Relaxed structures from a DFT study of B on Ge's site next to interstitial O in SiGe (F-43m)

They can include metastable forms and reference structures, such as a clean host or a free molecule. Learned potentials proposed many of the starting structures, and made any amorphous part.

A periodic cell (BGe127OSi128, charge -1), relaxed in HSE06:
257
Lattice="-11.1025 11.1025 11.1025 11.1025 -11.1025 11.1025 11.1025 11.1025 -11.1025" pbc="T T T"
Si 9.732 9.72 -9.719
Ge 8.334 8.335 -8.335
Ge 13.913 8.251 -8.251
Si 9.715 6.943 -6.943
Si 15.288 6.882 -6.882
Si 6.945 9.714 -6.941
Ge 8.328 5.552 -5.552
Ge 5.555 8.326 -5.551
Ge 11.109 8.338 -5.569
Ge 8.352 11.106 -5.577
Ge 5.554 13.882 -5.55
Ge 13.877 5.518 -5.518
Si 9.704 4.158 -4.158
Si 6.936 6.931 -4.159
Si 12.486 6.941 -4.168
Si 4.166 9.715 -4.164
Si 9.718 9.711 -4.171
Si 6.954 12.488 -4.179
Si 4.167 15.273 -4.16
Si 15.266 4.141 -4.141
Ge 8.311 2.769 -2.769
Ge 13.875 2.761 -2.761
Ge 19.408 2.787 -2.787
Ge 5.549 5.539 -2.77
Ge 16.648 5.549 -2.766
Ge 11.097 5.55 -2.777
Ge 2.782 8.327 -2.773
Ge 8.327 8.324 -2.78
Ge 13.874 8.327 -2.777
Ge 5.56 11.105 -2.784
Ge 2.776 13.884 -2.775
Si 9.705 1.383 -1.383
Si 15.267 1.379 -1.379
Si 6.895 4.115 -1.37
Si 12.486 4.163 -1.386
Si 18.034 4.167 -1.383
Si 4.162 6.932 -1.385
Si 9.699 6.924 -1.385
Si 15.26 6.942 -1.386
Si 1.397 9.713 -1.379
Si 6.939 9.712 -1.391
Si 12.485 9.712 -1.388
Si 4.166 12.491 -1.393
Si 1.392 15.275 -1.383
Si 3.91 1.33 -1.33
B 2.602 0.174 -0.174
Ge 8.315 -0.005 0.005
Ge 13.876 -0.005 0.005
Ge 19.44 0.005 -0.005
Ge 5.458 2.701 -0.027
Ge 11.096 2.775 0.001
Ge 16.653 2.773 0.006
Ge 2.771 5.541 -0.005
Ge 8.301 5.526 -0.003
Ge 13.875 5.551 0.003
Ge 0.003 8.327 0.006
Ge 5.552 8.323 -0.001
Ge 11.094 8.318 -0.002
Ge 2.78 11.105 0.005
Ge 8.327 11.1 -0.003
Ge 0.001 13.884 0.001
Ge 5.551 13.88 -0.004
Ge 2.78 16.665 0.005
Ge 0.075 19.522 -0.026
O 3.413 -0.637 0.638
Si 1.445 1.33 1.135
Si 9.714 -1.388 1.388
Si 15.269 -1.388 1.389
Si 6.911 1.374 1.385
Si 12.489 1.393 1.391
Si 18.048 1.385 1.387
Si 4.158 4.146 1.383
Si 9.707 4.16 1.391
Si 15.265 4.164 1.391
Si 1.39 6.932 1.387
Si 6.937 6.933 1.389
Si 12.487 6.938 1.391
Si -1.389 9.715 1.391
Si 4.164 9.712 1.389
Si 9.714 9.712 1.388
Si 1.382 12.491 1.391
Si 6.936 12.489 1.382
Si -1.385 15.273 1.391
Si 4.164 15.267 1.388
Si 1.401 18.07 1.385
Si 4.328 -1.553 1.553
Ge 0.075 0.027 2.683
Ge 2.749 2.701 2.683
Ge 8.35 -2.789 2.789
Ge 13.879 -2.773 2.773
Ge 11.1 0.004 2.776
Ge 16.657 0.001 2.777
Ge -2.763 2.77 2.774
Ge 8.309 2.768 2.765
Ge 13.876 2.784 2.785
Ge 0.005 5.539 2.774
Ge 5.543 5.544 2.768
Ge 11.098 5.551 2.779
Ge -2.776 8.326 2.78
Ge 2.774 8.323 2.777
Ge 8.327 8.323 2.777
Ge -0.009 11.105 2.785
Ge 5.548 11.102 2.773
Ge 11.105 11.096 2.776
Ge -2.775 13.882 2.779
Ge 2.772 13.88 2.776
Ge 8.329 13.869 2.77
Ge 5.564 16.631 2.789
Ge 0.007 16.672 2.765
Ge 5.627 -0.035 2.851
Si 1.401 -1.385 4.135
Si -1.34 1.37 4.12
Si 4.16 1.374 4.135
Si 1.405 4.115 4.12
Si 9.732 -4.171 4.171
Si 15.268 -4.159 4.159
Si 6.996 -1.41 4.221
Si 12.492 -1.382 4.161
Si 9.71 1.392 4.162
Si 15.269 1.391 4.164
Si -4.156 4.159 4.161
Si 6.935 4.163 4.16
Si 12.492 4.179 4.179
Si -1.384 6.931 4.161
Si 4.164 6.933 4.162
Si 9.719 6.942 4.171
Si -4.166 9.714 4.17
Si 1.384 9.712 4.164
Si 6.934 9.713 4.159
Si -1.404 12.488 4.179
Si 4.157 12.489 4.161
Si 9.711 12.485 4.156
Si 6.946 15.249 4.171
Si -4.166 15.261 4.171
Si 1.383 15.271 4.162
Ge 13.88 -5.545 5.545
Ge 2.78 -0.005 5.54
Ge 0.006 2.769 5.536
Ge 5.54 2.768 5.534
Ge 2.772 5.526 5.526
Ge 8.32 11.1 5.545
Ge 8.327 -5.551 5.552
Ge 5.564 -2.789 5.575
Ge 11.112 -2.77 5.554
Ge 8.36 0.001 5.585
Ge 13.88 0.003 5.552
Ge 11.1 2.781 5.552
Ge 8.326 5.55 5.551
Ge -2.777 5.552 5.553
Ge 13.875 5.577 5.577
Ge -5.56 8.335 5.559
Ge -0.005 8.324 5.552
Ge 5.552 8.323 5.552
Ge 11.108 8.329 5.564
Ge -2.802 11.106 5.577
Ge 2.772 11.1 5.552
Ge -5.554 13.873 5.564
Ge -0.006 13.88 5.552
Ge 5.546 13.869 5.554
Si 9.71 -6.935 6.935
Si 15.258 -6.932 6.933
Si 12.495 -4.156 6.935
Si 4.164 -1.388 6.939
Si 1.392 1.383 6.93
Si 6.937 1.392 6.935
Si 12.491 1.392 6.94
Si -1.383 4.158 6.929
Si 4.167 4.16 6.932
Si 9.72 4.174 6.945
Si -4.168 6.943 6.939
Si 1.39 6.924 6.923
Si 6.947 6.942 6.944
Si -1.395 9.711 6.943
Si 4.163 9.712 6.938
Si 9.708 9.723 6.933
Si 1.383 12.489 6.94
Si 6.931 12.485 6.935
Si 6.946 -4.171 6.956
Si 9.737 -1.388 6.962
Si 12.508 6.983 6.988
Si -6.944 9.72 6.957
Si -4.207 12.473 6.988
Ge 13.85 -8.3 8.3
Ge 11.091 -5.53 8.316
Ge 8.329 -2.77 8.336
Ge 0.001 -0.001 8.321
Ge 5.551 0.004 8.325
Ge 11.117 0.003 8.342
Ge -2.775 2.778 8.321
Ge 2.776 2.775 8.321
Ge 8.328 2.781 8.325
Ge -5.562 5.569 8.334
Ge -0.002 5.55 8.321
Ge 5.554 5.551 8.323
Ge 11.109 5.567 8.334
Ge -2.794 8.338 8.334
Ge 2.773 8.318 8.319
Ge 8.339 8.329 8.332
Ge -0.006 11.102 8.328
Ge 5.551 11.096 8.33
Ge -8.354 8.42 8.402
Ge -5.644 11.129 8.402
Si 9.693 -9.691 9.691
Si 12.466 -6.918 9.691
Si 9.711 -4.156 9.72
Si 6.936 -1.382 9.717
Si -1.387 1.386 9.711
Si 4.166 1.393 9.714
Si 9.715 1.392 9.716
Si -4.165 4.168 9.71
Si 1.389 4.163 9.711
Si 6.954 4.179 9.717
Si -1.393 6.941 9.71
Si 4.166 6.938 9.712
Si -6.943 6.967 9.729
Si 9.763 6.983 9.733
Si -4.192 9.718 9.729
Si 1.387 9.712 9.71
Si 6.946 9.715 9.717
Si -9.657 9.968 9.773
Ge 11.076 -8.3 11.075
Ge 8.32 -5.545 11.105
Ge 5.548 -2.773 11.103
Ge 2.78 -0.005 11.101
Ge 8.327 0.003 11.105
Ge 0.015 2.761 11.099
Ge 5.56 2.784 11.101
Ge -2.743 5.518 11.102
Ge 2.778 5.551 11.1
Ge 8.352 5.577 11.099
Ge -5.476 8.251 11.138
Ge -0.002 8.327 11.099
Ge 5.554 8.326 11.102
Si 9.708 -6.932 12.482
Si 6.934 -4.159 12.492
Si 4.164 -1.388 12.493
Si 1.397 1.379 12.492
Si 6.94 1.391 12.493
Si -1.366 4.141 12.491
Si 4.166 4.164 12.49
Si -4.106 6.882 12.513
Si 1.389 6.942 12.485
Si 6.945 6.941 12.492
Ge 5.552 -5.551 13.883
Ge 2.774 -2.776 13.882
Ge 5.552 0.001 13.882
Ge 2.782 2.773 13.878
Ge 0.009 5.549 13.873
Ge 5.555 5.551 13.879
Si 4.164 -4.161 15.273
Si 1.39 -1.387 15.273
Si 4.163 1.385 15.273
Si 1.393 4.167 15.258
Ge -0.012 2.787 16.632
Ge 2.771 0.005 16.664
Si 1.364 1.411 18.02
Ge -0.027 0.028 19.403

A periodic cell (BGe127OSi128, charge -1), relaxed in DD-r2SCAN (7.7% exact exchange):
257
Lattice="-11.0769 11.0769 11.0769 11.0769 -11.0769 11.0769 11.0769 11.0769 -11.0769" pbc="T T T"
Si 9.708 9.698 -9.698
Ge 13.881 8.233 -8.233
Si 9.691 6.928 -6.928
Si 15.251 6.867 -6.867
Si 6.928 9.692 -6.926
Ge 11.083 8.319 -5.557
Ge 8.331 11.081 -5.564
Ge 8.308 5.54 -5.54
Ge 13.844 5.506 -5.506
Ge 5.541 8.308 -5.539
Ge 5.54 13.851 -5.538
Si 12.456 6.925 -4.159
Si 4.155 9.694 -4.155
Si 9.694 9.69 -4.162
Si 6.936 12.46 -4.17
Si 4.156 15.239 -4.151
Si 9.68 4.149 -4.149
Si 15.229 4.133 -4.132
Si 6.919 6.916 -4.15
Ge 8.291 2.763 -2.763
Ge 13.841 2.755 -2.755
Ge 19.361 2.782 -2.781
Ge 5.535 5.527 -2.765
Ge 11.07 5.538 -2.772
Ge 16.608 5.537 -2.761
Ge 2.774 8.309 -2.767
Ge 8.307 8.306 -2.774
Ge 13.841 8.309 -2.772
Ge 5.546 11.08 -2.778
Ge 2.769 13.853 -2.769
Si 9.682 1.381 -1.381
Si 15.23 1.377 -1.377
Si 6.878 4.107 -1.368
Si 12.456 4.154 -1.384
Si 17.991 4.159 -1.38
Si 4.152 6.917 -1.383
Si 9.675 6.909 -1.383
Si 15.223 6.926 -1.384
Si 1.392 9.692 -1.376
Si 6.922 9.69 -1.388
Si 12.455 9.69 -1.386
Si 4.155 12.463 -1.39
Si 1.388 15.241 -1.381
Si 3.903 1.332 -1.332
B 2.59 0.179 -0.178
Ge 8.295 -0.004 0.004
Ge 13.843 -0.004 0.004
Ge 19.393 0.006 -0.005
Ge 5.446 2.696 -0.026
Ge 11.069 2.769 0
Ge 16.614 2.767 0.005
Ge 2.763 5.529 -0.005
Ge 8.281 5.514 -0.004
Ge 13.841 5.539 0.002
Ge 0.001 8.309 0.005
Ge 5.538 8.305 -0.002
Ge 11.067 8.3 -0.003
Ge 2.772 11.08 0.004
Ge 8.307 11.075 -0.004
Ge 5.537 13.849 -0.004
Ge -0.001 13.853 0
Ge 2.773 16.627 0.004
Ge 0.073 19.476 -0.026
O 3.403 -0.634 0.635
Si 1.437 1.332 1.135
Si 9.69 -1.384 1.385
Si 15.232 -1.384 1.384
Si 6.893 1.37 1.381
Si 12.459 1.391 1.387
Si 18.005 1.383 1.383
Si 4.148 4.137 1.379
Si 9.683 4.151 1.387
Si 15.229 4.156 1.387
Si 1.385 6.917 1.383
Si 6.92 6.918 1.385
Si 12.457 6.923 1.387
Si -1.387 9.694 1.387
Si 4.153 9.69 1.384
Si 9.69 9.69 1.384
Si 1.378 12.463 1.387
Si 6.919 12.461 1.378
Si -1.383 15.239 1.387
Si 4.153 15.232 1.385
Si 1.398 18.029 1.381
Si 4.317 -1.549 1.549
Ge 0.073 0.026 2.677
Ge 2.742 2.696 2.678
Ge 8.329 -2.782 2.782
Ge 13.845 -2.765 2.766
Ge 19.391 -2.76 2.76
Ge 5.612 -0.035 2.844
Ge 11.074 0.005 2.768
Ge 16.617 0.002 2.769
Ge -2.758 2.765 2.766
Ge 8.288 2.763 2.758
Ge 13.843 2.778 2.777
Ge 0.004 5.527 2.766
Ge 5.529 5.532 2.76
Ge 11.071 5.539 2.771
Ge -2.77 8.308 2.773
Ge 2.767 8.305 2.769
Ge 8.306 8.304 2.769
Ge 13.844 8.308 2.772
Ge -0.01 11.08 2.778
Ge 5.534 11.077 2.766
Ge 11.078 11.072 2.768
Ge 2.764 13.849 2.768
Ge 8.308 13.838 2.763
Ge -2.77 13.851 2.771
Ge 0.006 16.634 2.758
Ge 5.55 16.593 2.782
Si 15.231 -4.148 4.148
Si 1.398 -1.381 4.125
Si -1.338 1.368 4.11
Si 4.149 1.37 4.125
Si 1.401 4.107 4.11
Si 6.918 4.154 4.149
Si 6.917 9.691 4.148
Si 9.687 12.458 4.145
Si 9.708 -4.16 4.16
Si 6.979 -1.406 4.21
Si 12.462 -1.378 4.151
Si 9.686 1.39 4.152
Si 15.232 1.389 4.154
Si -4.148 4.15 4.151
Si 12.462 4.17 4.168
Si -1.382 6.916 4.151
Si 4.154 6.917 4.151
Si 9.695 6.926 4.161
Si -4.157 9.692 4.16
Si 1.38 9.69 4.154
Si -1.402 12.46 4.168
Si 4.146 12.461 4.151
Si -4.158 15.227 4.161
Si 1.379 15.236 4.152
Si 6.929 15.215 4.16
Ge 8.306 -5.538 5.538
Ge 13.847 -5.53 5.53
Ge 11.085 -2.763 5.54
Ge 2.773 -0.004 5.527
Ge 13.847 0.004 5.539
Ge 0.005 2.763 5.523
Ge 5.526 2.763 5.52
Ge 11.074 2.776 5.539
Ge -2.772 5.54 5.539
Ge 2.764 5.514 5.513
Ge 8.305 5.538 5.537
Ge -0.006 8.306 5.539
Ge 5.538 8.304 5.538
Ge 2.765 11.075 5.539
Ge 8.299 11.075 5.53
Ge -0.007 13.849 5.539
Ge 5.531 13.838 5.54
Ge 5.55 -2.782 5.561
Ge 8.339 0.001 5.571
Ge 13.841 5.564 5.563
Ge 11.081 8.311 5.55
Ge -2.796 11.081 5.563
Ge -5.542 13.842 5.55
Si 9.686 -6.918 6.918
Si 15.221 -6.915 6.915
Si 6.929 -4.16 6.939
Si 12.465 -4.145 6.918
Si 4.153 -1.384 6.922
Si 9.713 -1.384 6.945
Si 1.388 1.381 6.913
Si 6.92 1.39 6.918
Si 12.461 1.39 6.923
Si -1.381 4.149 6.912
Si 4.156 4.151 6.915
Si 9.696 4.165 6.928
Si -4.159 6.928 6.923
Si 1.385 6.909 6.907
Si 6.929 6.926 6.927
Si -6.929 9.698 6.94
Si -1.394 9.69 6.926
Si 4.152 9.69 6.922
Si 9.683 9.702 6.915
Si 1.379 12.461 6.923
Si 6.914 12.458 6.918
Si 12.478 6.967 6.97
Si -4.198 12.445 6.97
Ge 13.816 -8.278 8.279
Ge 11.064 -5.516 8.295
Ge 8.308 -2.763 8.316
Ge -0.001 0 8.301
Ge 5.537 0.005 8.305
Ge 11.09 0.004 8.322
Ge -2.77 2.772 8.301
Ge 2.769 2.769 8.301
Ge 8.307 2.776 8.305
Ge -0.003 5.538 8.301
Ge 5.54 5.538 8.303
Ge -5.551 5.557 8.314
Ge 11.082 5.554 8.314
Ge -2.789 8.319 8.314
Ge 2.766 8.3 8.299
Ge 8.319 8.311 8.312
Ge -0.008 11.077 8.308
Ge 5.537 11.072 8.31
Ge -8.335 8.399 8.381
Ge -5.631 11.103 8.381
Si 9.669 -9.668 9.668
Si 12.436 -6.9 9.668
Si 9.687 -4.145 9.697
Si 6.919 -1.378 9.693
Si -1.385 1.384 9.687
Si 4.155 1.391 9.691
Si 9.692 1.39 9.693
Si -4.157 4.159 9.687
Si 1.385 4.154 9.687
Si 6.936 4.17 9.694
Si -1.391 6.925 9.687
Si 4.155 6.923 9.688
Si -6.928 6.952 9.707
Si 9.739 6.967 9.709
Si -4.184 9.696 9.707
Si 1.382 9.69 9.686
Si 6.928 9.694 9.694
Si -9.64 9.942 9.746
Ge 11.047 -8.278 11.047
Ge 8.299 -5.53 11.079
Ge 5.534 -2.765 11.077
Ge 2.772 -0.004 11.074
Ge 8.307 0.004 11.079
Ge 0.013 2.755 11.073
Ge 5.546 2.778 11.074
Ge -2.738 5.506 11.076
Ge 2.77 5.539 11.073
Ge 8.331 5.564 11.073
Ge -5.465 8.233 11.112
Ge -0.003 8.309 11.072
Ge 5.54 8.308 11.075
Si 9.683 -6.915 12.452
Si 6.917 -4.148 12.463
Si 4.153 -1.384 12.464
Si 1.392 1.377 12.462
Si 6.922 1.389 12.464
Si -1.364 4.133 12.461
Si 4.155 4.156 12.46
Si -4.098 6.867 12.483
Si 1.385 6.926 12.455
Si 6.928 6.926 12.462
Ge 5.538 -5.538 13.85
Ge 5.538 0.002 13.849
Ge 2.774 2.767 13.845
Ge 0.008 5.537 13.84
Ge 5.541 5.539 13.846
Si 4.153 -4.151 15.236
Si 1.385 -1.383 15.237
Si 4.152 1.383 15.237
Si 1.388 4.159 15.222
Ge 5.529 -2.76 16.622
Ge 2.763 0.006 16.625
Ge -0.013 2.782 16.593
Si 1.359 1.409 17.978
Ge -0.03 0.03 19.356

A periodic cell (BGe127OSi128, charge -1), relaxed in r2SCAN:
257
Lattice="-11.0934 11.0934 11.0934 11.0934 -11.0934 11.0934 11.0934 11.0934 -11.0934" pbc="T T T"
Si 9.723 9.712 -9.712
Ge 13.901 8.245 -8.245
Si 9.705 6.938 -6.938
Si 15.274 6.877 -6.877
Si 6.938 9.706 -6.936
Ge 11.099 8.332 -5.565
Ge 8.344 11.097 -5.573
Ge 8.32 5.548 -5.548
Ge 13.865 5.514 -5.514
Ge 5.549 8.32 -5.547
Ge 5.548 13.872 -5.547
Si 9.695 4.155 -4.155
Si 6.929 6.926 -4.156
Si 12.474 6.936 -4.165
Si 4.162 9.708 -4.162
Si 9.709 9.704 -4.168
Si 6.947 12.479 -4.176
Si 4.162 15.262 -4.157
Si 15.252 4.139 -4.139
Ge 8.303 2.767 -2.767
Ge 13.862 2.759 -2.759
Ge 19.39 2.786 -2.786
Ge 5.543 5.535 -2.769
Ge 11.086 5.547 -2.776
Ge 16.633 5.545 -2.765
Ge 2.778 8.321 -2.771
Ge 8.319 8.318 -2.778
Ge 13.861 8.321 -2.776
Ge 5.554 11.096 -2.782
Ge 2.773 13.874 -2.773
Si 9.696 1.383 -1.383
Si 15.253 1.379 -1.379
Si 6.889 4.112 -1.369
Si 12.474 4.16 -1.386
Si 18.017 4.165 -1.382
Si 4.158 6.928 -1.385
Si 9.69 6.919 -1.385
Si 15.246 6.937 -1.386
Si 1.394 9.706 -1.378
Si 6.933 9.705 -1.39
Si 12.473 9.705 -1.388
Si 4.161 12.482 -1.392
Si 1.39 15.263 -1.383
Si 3.908 1.334 -1.333
B 2.594 0.179 -0.178
Ge 8.308 -0.004 0.004
Ge 13.863 -0.004 0.004
Ge 19.422 0.006 -0.005
Ge 5.454 2.699 -0.026
Ge 11.086 2.773 0
Ge 16.638 2.771 0.005
Ge 2.767 5.538 -0.005
Ge 8.293 5.523 -0.004
Ge 13.862 5.547 0.002
Ge 0.001 8.321 0.005
Ge 5.546 8.317 -0.001
Ge 11.084 8.312 -0.003
Ge 2.776 11.096 0.004
Ge 8.319 11.092 -0.004
Ge -0.001 13.874 0
Ge 5.545 13.869 -0.004
Ge 2.777 16.651 0.005
Ge 0.073 19.506 -0.026
O 3.408 -0.635 0.635
Si 1.439 1.334 1.135
Si 9.705 -1.387 1.387
Si 15.255 -1.386 1.386
Si 6.903 1.372 1.383
Si 12.478 1.393 1.389
Si 18.032 1.385 1.385
Si 4.154 4.143 1.381
Si 9.698 4.157 1.389
Si 15.251 4.162 1.389
Si 1.388 6.928 1.385
Si 6.93 6.928 1.387
Si 12.475 6.933 1.389
Si -1.389 9.708 1.389
Si 4.159 9.705 1.386
Si 9.704 9.704 1.386
Si 1.38 12.482 1.389
Si 6.929 12.479 1.38
Si -1.385 15.262 1.389
Si 4.159 15.255 1.387
Si 1.4 18.056 1.383
Si 4.325 -1.552 1.552
Ge 0.073 0.026 2.681
Ge 2.746 2.699 2.681
Ge 8.342 -2.786 2.786
Ge 13.866 -2.77 2.77
Ge 19.42 -2.764 2.764
Ge 5.621 -0.035 2.848
Ge 11.09 0.005 2.773
Ge 16.642 0.002 2.773
Ge -2.762 2.769 2.77
Ge 8.301 2.767 2.762
Ge 13.863 2.782 2.782
Ge 0.004 5.535 2.77
Ge 5.537 5.54 2.764
Ge 11.087 5.547 2.775
Ge -2.775 8.32 2.777
Ge 2.771 8.317 2.773
Ge 8.319 8.317 2.774
Ge 13.864 8.32 2.776
Ge -0.01 11.096 2.782
Ge 5.542 11.094 2.77
Ge 11.095 11.088 2.773
Ge -2.774 13.872 2.775
Ge 2.768 13.869 2.773
Ge 8.321 13.858 2.767
Ge 5.558 16.618 2.786
Ge 0.006 16.659 2.762
Si 1.4 -1.383 4.131
Si -1.34 1.37 4.116
Si 4.155 1.372 4.131
Si 1.403 4.112 4.116
Si 9.722 -4.166 4.167
Si 15.254 -4.154 4.154
Si 6.989 -1.408 4.216
Si 12.48 -1.38 4.157
Si 9.701 1.392 4.158
Si 15.255 1.391 4.16
Si -4.154 4.156 4.157
Si 6.928 4.161 4.155
Si 12.481 4.176 4.174
Si -1.384 6.926 4.157
Si 4.16 6.928 4.157
Si 9.71 6.937 4.167
Si -4.163 9.706 4.166
Si 1.382 9.705 4.16
Si 6.927 9.706 4.154
Si -1.404 12.479 4.174
Si 4.153 12.479 4.157
Si 9.701 12.476 4.151
Si -4.164 15.25 4.167
Si 6.939 15.237 4.167
Si 1.381 15.259 4.158
Ge 8.319 -5.546 5.546
Ge 13.868 -5.538 5.539
Ge 11.101 -2.767 5.548
Ge 2.777 -0.004 5.535
Ge 13.868 0.004 5.547
Ge 0.005 2.767 5.531
Ge 5.534 2.767 5.528
Ge 11.09 2.78 5.547
Ge -2.776 5.548 5.547
Ge 2.769 5.523 5.521
Ge 8.318 5.546 5.545
Ge -0.006 8.318 5.547
Ge 5.546 8.317 5.546
Ge 2.769 11.092 5.547
Ge 8.311 11.092 5.539
Ge -0.007 13.869 5.547
Ge 5.54 13.858 5.548
Ge 5.558 -2.786 5.569
Ge 8.352 0.001 5.579
Ge 13.862 5.573 5.571
Ge 11.097 8.323 5.559
Ge -2.8 11.097 5.571
Ge -5.551 13.862 5.559
Si 9.701 -6.928 6.928
Si 15.243 -6.925 6.925
Si 6.939 -4.166 6.95
Si 12.483 -4.151 6.929
Si 4.159 -1.387 6.932
Si 1.39 1.383 6.924
Si 6.93 1.392 6.928
Si 12.48 1.392 6.934
Si -1.383 4.155 6.922
Si 4.162 4.157 6.925
Si 9.711 4.171 6.938
Si -4.166 6.938 6.933
Si 1.387 6.919 6.917
Si 6.94 6.937 6.937
Si -1.396 9.704 6.936
Si 4.158 9.704 6.932
Si 9.698 9.716 6.925
Si 1.381 12.479 6.934
Si 6.924 12.476 6.929
Si 9.727 -1.386 6.955
Si 12.496 6.978 6.981
Si -6.94 9.712 6.95
Si -4.205 12.463 6.981
Ge 13.836 -8.291 8.291
Ge 11.08 -5.524 8.308
Ge 8.321 -2.767 8.329
Ge -0.001 0 8.313
Ge 5.545 0.005 8.317
Ge 11.107 0.004 8.334
Ge -2.774 2.776 8.314
Ge 2.773 2.773 8.313
Ge 8.319 2.78 8.317
Ge -0.003 5.547 8.314
Ge 5.548 5.547 8.315
Ge -5.559 5.565 8.327
Ge 11.099 5.563 8.326
Ge -2.793 8.332 8.327
Ge 2.77 8.312 8.311
Ge 8.331 8.323 8.325
Ge -0.008 11.093 8.32
Ge 5.545 11.088 8.322
Ge -8.347 8.412 8.394
Ge -5.64 11.12 8.394
Si 9.683 -9.682 9.682
Si 12.455 -6.91 9.682
Si 9.701 -4.151 9.711
Si 6.929 -1.38 9.708
Si -1.387 1.386 9.702
Si 4.161 1.393 9.705
Si 9.706 1.392 9.707
Si -4.163 4.165 9.702
Si 1.387 4.16 9.702
Si 6.947 4.176 9.708
Si -1.393 6.936 9.702
Si 4.161 6.933 9.703
Si -6.938 6.962 9.721
Si 9.754 6.977 9.724
Si -4.19 9.711 9.721
Si 1.384 9.705 9.701
Si 6.939 9.708 9.708
Si -9.654 9.958 9.76
Ge 11.063 -8.291 11.063
Ge 8.311 -5.538 11.095
Ge 5.542 -2.77 11.093
Ge 2.776 -0.004 11.091
Ge 8.319 0.004 11.095
Ge 0.013 2.759 11.09
Ge 5.554 2.782 11.091
Ge -2.742 5.514 11.092
Ge 2.774 5.547 11.09
Ge 8.343 5.573 11.089
Ge -5.473 8.245 11.128
Ge -0.003 8.321 11.089
Ge 5.549 8.32 11.092
Si 9.698 -6.925 12.471
Si 6.927 -4.154 12.481
Si 4.159 -1.386 12.482
Si 1.394 1.379 12.481
Si 6.933 1.391 12.482
Si -1.366 4.139 12.479
Si 4.162 4.162 12.479
Si -4.104 6.877 12.501
Si 1.387 6.937 12.473
Si 6.938 6.936 12.481
Ge 5.546 -5.546 13.87
Ge 5.546 0.002 13.869
Ge 2.778 2.771 13.866
Ge 0.008 5.545 13.86
Ge 5.549 5.547 13.867
Si 1.39 4.165 15.245
Si 4.16 -4.157 15.259
Si 1.388 -1.385 15.259
Si 4.158 1.385 15.259
Ge 5.537 -2.764 16.647
Ge 2.767 0.006 16.649
Ge -0.013 2.786 16.617
Si 1.361 1.412 18.004
Ge -0.03 0.03 19.385
